Relaxed crystal structures

RuO4 (P-43n), relaxed in r2SCAN+rVV10:
{"group": "P-43n", "cell": {"a": 8.308}, "sites": [["Ru", "2a", 0, 0, 0], ["Ru", "6c", 0.25, 0.5, 0], ["O", "8e", 0.117, 0.117, 0.117], ["O", "24i", 0.1164, 0.3664, 0.3819]]}
